Relaxed structures: PbZr0.5Ti0.5O3/SrSnO3 on Sr0.5Pb0.5HfO3(001)

Each layer is strained to the substrate's lattice, and an alloy is one ordered cell. In a superlattice, the layers' middles were held while the interfaces relaxed.

Bulk PbZr0.5Ti0.5O3, strained in its (001) plane, started from a⁻a⁻c⁻ tilts (PbZr0.5Ti0.5O3), relaxed in r2SCAN:
{"group": "P-1", "cell": {"a": 5.693, "b": 5.693, "c": 5.726, "alpha": 91.78, "beta": 118.98, "gamma": 118.78}, "sites": [["O", "2i", 0.0014, 0.7768, 0.291], ["O", "2i", 0.0549, 0.7411, 0.7958], ["O", "2i", 0.4858, 0.7103, 0.709], ["Pb", "2i", 0.4848, 0.2491, 0.7339], ["Ti", "1g", 0, 0.5, 0.5], ["Zr", "1a", 0, 0, 0]]}

A superlattice of the two layers (72 O, 11 Pb, 13 Sn, 13 Sr, 5 Ti and 6 Zr atoms), relaxed in r2SCAN:
120
Lattice="5.797 0 0 0 5.797 0 -0.1783 0 47.8956" pbc="T T T"
O 4.133 1.268 0.153
O 4.499 4.164 0.184
Pb 2.954 0.225 2.004
O 2.594 2.731 1.956
Pb 5.736 3.198 2.038
O 0.238 5.673 2.053
O 4.318 1.315 3.78
O 4.4 4.295 3.765
Ti 5.763 0.113 3.983
Zr 2.872 2.989 3.992
O 1.38 1.343 4.215
O 1.354 4.319 4.207
Pb 0.019 3.128 5.942
O 5.46 5.674 5.893
Pb 2.78 0.207 5.985
O 3.147 2.784 6.034
O 1.429 1.489 7.684
O 1.434 4.313 7.684
Zr 5.732 0 7.947
Ti 2.834 2.898 7.947
O 4.233 1.484 8.211
O 4.238 4.308 8.211
O 2.501 2.899 9.863
Pb 5.628 2.897 9.941
Pb 2.905 5.795 9.927
O 0.236 0.001 10.006
O 4.295 1.41 11.657
O 4.3 4.383 11.657
Ti 5.7 0 11.921
Zr 2.801 2.898 11.921
O 1.302 1.414 12.185
O 1.307 4.387 12.185
O 5.367 5.796 13.837
Pb 2.697 0.002 13.915
Pb -0.025 2.9 13.901
O 3.102 2.898 13.979
O 1.358 1.448 15.623
O 1.372 4.272 15.665
Zr 5.659 0.073 15.888
Ti 2.792 2.976 15.877
O 4.122 1.404 16.098
O 4.209 4.232 16.121
O 2.498 2.744 17.813
Pb 2.805 0.28 17.858
Pb 5.597 3.206 17.927
O 0.09 5.66 17.966
O 4.14 1.27 19.695
O 4.298 4.265 19.695
Ti 5.64 0.122 19.907
Zr 2.729 2.985 19.868
O 1.204 1.386 20.089
O 1.297 4.398 20.133
Sr 2.72 0.128 21.848
O 5.284 5.682 21.836
O 3.049 2.805 21.892
Pb 5.67 3.142 21.864
O 1.132 1.587 23.618
O 1.437 4.501 23.577
Sn 5.625 0.008 23.866
Sn 2.731 2.885 23.887
O 4.008 1.27 24.167
O 4.329 4.196 24.158
O 0.236 0.071 25.872
Sr 5.597 2.751 25.867
O 2.316 2.992 25.877
Sr 2.753 5.647 25.876
O 4.012 1.289 27.575
O 4.337 4.184 27.579
Sn 2.726 2.898 27.876
Sn 5.622 5.795 27.871
O 1.114 1.608 28.162
O 1.438 4.506 28.171
Sr 2.691 0.149 29.874
O 3.138 2.809 29.874
Sr 5.653 3.047 29.871
O 5.206 5.711 29.871
O 1.109 1.609 31.576
O 1.433 4.507 31.576
Sn 5.619 0 31.871
Sn 2.72 2.898 31.871
O 4.008 1.29 32.166
O 4.331 4.188 32.166
O 0.234 0.086 33.874
Sr 5.587 2.749 33.874
O 2.308 2.985 33.874
Sr 2.752 5.648 33.874
O 4.008 1.29 35.582
O 4.331 4.188 35.582
Sn 5.619 0 35.877
Sn 2.72 2.898 35.877
O 1.109 1.609 36.172
O 1.433 4.507 36.172
Sr 2.688 0.149 37.88
O 3.133 2.812 37.88
Sr 5.65 3.048 37.88
O 5.206 5.711 37.88
O 1.113 1.606 39.571
O 1.428 4.505 39.572
Sn 5.619 0.002 39.868
Sn 2.718 2.9 39.869
O 4.011 1.296 40.164
O 4.326 4.195 40.164
O 0.244 0.094 41.856
Sr 5.585 2.752 41.857
O 2.295 2.989 41.857
Sr 2.751 5.65 41.857
O 4.326 4.194 43.545
O 4.007 1.294 43.552
Sn 5.616 0.003 43.841
Sn 2.718 2.901 43.846
O 1.112 1.608 44.146
O 1.426 4.506 44.144
Sr 2.703 0.146 45.834
O 3.139 2.834 45.831
Sr -0.149 3.062 45.83
O 5.232 5.719 45.831
O 1.148 1.587 47.527
O 1.397 4.47 47.569
Sn 2.706 2.928 47.831
Zr -0.164 0.059 47.855
